Relaxed structures: F-43m ZnSe(110) on Cmc21 Bi2SiO5(100)

4 cells of ZnSe(110) on 3 of Bi2SiO5(100), with [001] along [010]; the film is strained by −0.2% and −3.1% in the plane and +1.6% along its normal. The learned potential PET-MAD placed the film on the substrate, for up to three pairs of terminations. DFT then relaxed up to 6 Å on each side of the interface, with the rest of the substrate held and the rest of the film rigid, and the same atoms of each slab alone.

The interface (36 Bi, 90 O, 40 Se, 18 Si and 40 Zn atoms), relaxed in r2SCAN+rVV10:
224
Lattice="0 5.467 0 -15.9303 0 0 0 0 56" pbc="T T F"
O -11.598 0.545 6.776
O -6.288 0.545 6.776
O -0.978 0.545 6.776
O -14.254 4.925 6.777
O -8.944 4.925 6.777
O -3.634 4.925 6.777
Bi -13.354 0.997 7.765
Bi -8.044 0.997 7.765
Bi -2.734 0.997 7.765
Bi -10.701 4.471 7.763
Bi -5.391 4.471 7.763
Bi -0.081 4.471 7.763
O -15.433 0.622 9.2
O -10.123 0.622 9.2
O -4.813 0.622 9.2
O -12.776 4.851 9.203
O -7.466 4.851 9.203
O -2.156 4.851 9.203
O -11.79 2.574 10.107
O -6.48 2.574 10.107
O -1.17 2.574 10.107
O -14.447 2.9 10.107
O -9.136 2.9 10.107
O -3.826 2.9 10.107
Si -15.662 1.761 10.319
Si -10.352 1.761 10.319
Si -5.041 1.761 10.319
Si -13.007 3.71 10.319
Si -7.697 3.71 10.319
Si -2.386 3.71 10.319
O -15.591 1.185 11.825
O -10.281 1.185 11.825
O -4.971 1.185 11.825
O -12.936 4.289 11.822
O -7.626 4.289 11.822
O -2.316 4.289 11.822
Bi -13.254 1.211 12.837
Bi -7.944 1.211 12.837
Bi -2.634 1.211 12.837
Bi -15.909 4.256 12.837
Bi -10.599 4.256 12.837
Bi -5.289 4.256 12.837
O -11.825 0.052 14.12
O -6.514 0.052 14.12
O -1.204 0.052 14.12
O -14.48 2.681 14.132
O -9.17 2.681 14.132
O -3.86 2.681 14.132
O -11.825 2.786 14.132
O -6.514 2.786 14.132
O -1.204 2.786 14.132
O -14.48 5.415 14.12
O -9.17 5.415 14.12
O -3.86 5.415 14.12
Bi -15.909 1.523 15.415
Bi -10.599 1.523 15.415
Bi -5.289 1.523 15.415
Bi -13.254 3.944 15.415
Bi -7.944 3.944 15.415
Bi -2.634 3.944 15.415
O -12.883 1.783 16.52
O -7.573 1.783 16.52
O -2.263 1.783 16.52
O -15.538 3.684 16.52
O -10.228 3.684 16.52
O -4.918 3.684 16.52
O -14.409 0.13 17.91
O -9.098 0.13 17.91
O -3.788 0.13 17.91
Si -12.992 0.979 17.91
Si -7.682 0.979 17.91
Si -2.372 0.979 17.91
Si -15.647 4.488 17.91
Si -10.337 4.488 17.91
Si -5.027 4.488 17.91
O -11.753 5.337 17.91
O -6.443 5.337 17.91
O -1.133 5.337 17.91
O -12.883 1.783 19.299
O -7.573 1.783 19.299
O -2.263 1.783 19.299
O -15.538 3.684 19.299
O -10.228 3.684 19.299
O -4.918 3.684 19.299
Bi -15.909 1.523 20.405
Bi -10.599 1.523 20.405
Bi -5.289 1.523 20.405
Bi -13.254 3.944 20.405
Bi -7.944 3.944 20.405
Bi -2.634 3.944 20.405
O -11.825 0.052 21.699
O -6.514 0.052 21.699
O -1.204 0.052 21.699
O -14.48 2.681 21.687
O -9.17 2.681 21.687
O -3.86 2.681 21.687
O -11.825 2.786 21.687
O -6.514 2.786 21.687
O -1.204 2.786 21.687
O -14.48 5.415 21.699
O -9.17 5.415 21.699
O -3.86 5.415 21.699
Bi -13.254 1.211 22.982
Bi -7.944 1.211 22.982
Bi -2.634 1.211 22.982
Bi -15.909 4.256 22.982
Bi -10.599 4.256 22.982
Bi -5.289 4.256 22.982
O -2.345 4.179 23.915
O -10.327 1.013 23.977
O -4.902 1.098 23.968
O -15.601 1.044 24.099
O -12.869 4.443 24.107
O -7.687 4.594 24.176
Si -10.352 1.669 25.444
Si -5.075 1.782 25.419
O -6.443 2.689 25.398
Si -2.372 3.655 25.442
O -9.102 2.756 25.49
Si -12.98 3.68 25.518
Si -7.738 3.686 25.496
Si -15.646 1.751 25.552
O -11.756 2.542 25.605
O -14.409 2.873 25.588
O -1.129 2.591 25.72
O -3.773 2.793 25.679
O -2.126 4.906 26.44
O -5.236 0.749 26.637
O -10.168 0.664 26.689
O -15.371 0.806 26.832
O -12.803 4.573 26.858
O -7.718 4.361 26.966
Bi -3.228 0.624 27.849
Bi -7.626 0.803 27.928
Bi -13.107 1.017 27.94
Bi -10.448 4.33 28.025
Bi -0.054 4.604 28.281
O -3.705 4.235 28.528
Bi -5.575 3.515 28.891
O -11.624 0.105 29.14
O -1.472 0.32 29.177
O -9.054 5.386 29.198
O -6.171 0.043 29.316
O -14.419 0.133 29.313
Zn -10.246 0.986 30.515
Se -12.097 2.636 30.593
Se -8.105 2.537 30.663
Se -0.075 2.811 30.775
Zn -1.817 1.192 30.881
Zn -14.127 1.259 30.957
Se -4.2 2.255 30.956
Zn -6.331 0.961 31.093
Zn -12.09 3.853 32.696
Se -10.115 5.259 32.702
Zn -8.231 3.744 32.776
Zn -4.115 3.811 32.849
Se -2.159 5.262 32.824
Zn -0.12 3.931 32.896
Se -14.058 5.294 32.881
Se -6.181 5.056 32.989
Zn -10.154 1.058 34.802
Se -12.08 2.547 34.803
Zn -6.16 1.123 34.88
Zn -2.14 1.116 34.873
Zn -14.051 1.161 34.896
Se -8.17 2.462 34.851
Se -4.139 2.475 34.877
Se -0.153 2.504 34.858
Zn -12.11 3.841 36.881
Zn -8.128 3.841 36.881
Zn -4.145 3.841 36.881
Zn -0.162 3.841 36.881
Se -14.101 5.225 36.881
Se -10.119 5.225 36.881
Se -6.136 5.225 36.881
Se -2.154 5.225 36.881
Zn -14.101 1.108 38.909
Zn -10.119 1.108 38.909
Zn -6.136 1.108 38.909
Zn -2.154 1.108 38.909
Se -12.11 2.492 38.909
Se -8.128 2.492 38.909
Se -4.145 2.492 38.909
Se -0.162 2.492 38.909
Zn -12.11 3.841 40.938
Zn -8.128 3.841 40.938
Zn -4.145 3.841 40.938
Zn -0.162 3.841 40.938
Se -14.101 5.225 40.938
Se -10.119 5.225 40.938
Se -6.136 5.225 40.938
Se -2.154 5.225 40.938
Zn -14.101 1.108 42.966
Zn -10.119 1.108 42.966
Zn -6.136 1.108 42.966
Zn -2.154 1.108 42.966
Se -12.11 2.492 42.966
Se -8.128 2.492 42.966
Se -4.145 2.492 42.966
Se -0.162 2.492 42.966
Zn -12.109 3.855 44.965
Zn -8.126 3.855 44.965
Zn -4.144 3.855 44.965
Zn -0.161 3.855 44.965
Se -14.101 5.246 45.014
Se -10.118 5.246 45.014
Se -6.136 5.246 45.014
Se -2.153 5.246 45.014
Se -12.111 2.487 46.987
Se -8.129 2.487 46.987
Se -4.146 2.487 46.987
Se -0.164 2.487 46.987
Zn -14.101 1.09 47.106
Zn -10.119 1.09 47.106
Zn -6.136 1.09 47.106
Zn -2.154 1.09 47.106
Zn -12.117 4.254 48.582
Zn -8.134 4.254 48.582
Zn -4.151 4.254 48.582
Zn -0.169 4.254 48.582
Se -14.107 5.364 49.223
Se -10.124 5.364 49.223
Se -6.141 5.364 49.223
Se -2.159 5.364 49.223

The strained slab of F-43m ZnSe(110) alone (40 Se and 40 Zn atoms), relaxed in r2SCAN+rVV10:
80
Lattice="0 5.467 0 -15.9303 0 0 0 0 32" pbc="T T F"
Se -12.108 2.627 6.701
Se -8.125 2.627 6.701
Se -4.143 2.627 6.701
Se -0.16 2.627 6.701
Zn -14.1 1.517 7.341
Zn -10.118 1.517 7.341
Zn -6.135 1.517 7.341
Zn -2.153 1.517 7.341
Zn -12.103 3.82 8.817
Zn -8.12 3.82 8.817
Zn -4.137 3.82 8.817
Zn -0.155 3.82 8.817
Se -14.095 5.217 8.937
Se -10.112 5.217 8.938
Se -6.13 5.217 8.937
Se -2.147 5.217 8.937
Se -12.102 2.509 10.91
Se -8.12 2.51 10.91
Se -4.137 2.51 10.91
Se -0.154 2.51 10.91
Zn -14.092 1.119 10.958
Zn -10.11 1.119 10.958
Zn -6.127 1.119 10.958
Zn -2.145 1.119 10.958
Zn -12.103 3.838 12.957
Zn -8.12 3.838 12.957
Zn -4.137 3.838 12.957
Zn -0.155 3.838 12.957
Se -14.094 5.222 12.957
Se -10.111 5.222 12.957
Se -6.129 5.222 12.957
Se -2.146 5.222 12.957
Zn -14.094 1.104 14.986
Zn -10.111 1.104 14.986
Zn -6.129 1.104 14.986
Zn -2.146 1.104 14.986
Se -12.102 2.489 14.986
Se -8.12 2.489 14.986
Se -4.137 2.489 14.986
Se -0.155 2.489 14.986
Zn -12.103 3.838 17.014
Zn -8.12 3.838 17.014
Zn -4.137 3.838 17.014
Zn -0.155 3.838 17.014
Se -14.094 5.222 17.014
Se -10.111 5.222 17.014
Se -6.129 5.222 17.014
Se -2.146 5.222 17.014
Zn -14.094 1.104 19.043
Zn -10.111 1.104 19.043
Zn -6.129 1.104 19.043
Zn -2.146 1.104 19.043
Se -12.102 2.489 19.043
Se -8.12 2.489 19.043
Se -4.137 2.489 19.043
Se -0.155 2.489 19.043
Zn -12.101 3.851 21.041
Zn -8.118 3.851 21.041
Zn -4.136 3.851 21.041
Zn -0.153 3.851 21.041
Se -14.093 5.242 21.09
Se -10.111 5.242 21.09
Se -6.128 5.242 21.09
Se -2.146 5.242 21.09
Se -12.104 2.484 23.063
Se -8.121 2.484 23.063
Se -4.138 2.484 23.063
Se -0.156 2.484 23.063
Zn -14.094 1.086 23.183
Zn -10.111 1.086 23.183
Zn -6.129 1.086 23.183
Zn -2.146 1.086 23.183
Zn -12.109 4.251 24.659
Zn -8.126 4.251 24.659
Zn -4.144 4.251 24.659
Zn -0.161 4.251 24.659
Se -14.099 5.361 25.299
Se -10.116 5.361 25.299
Se -6.134 5.361 25.299
Se -2.151 5.361 25.299
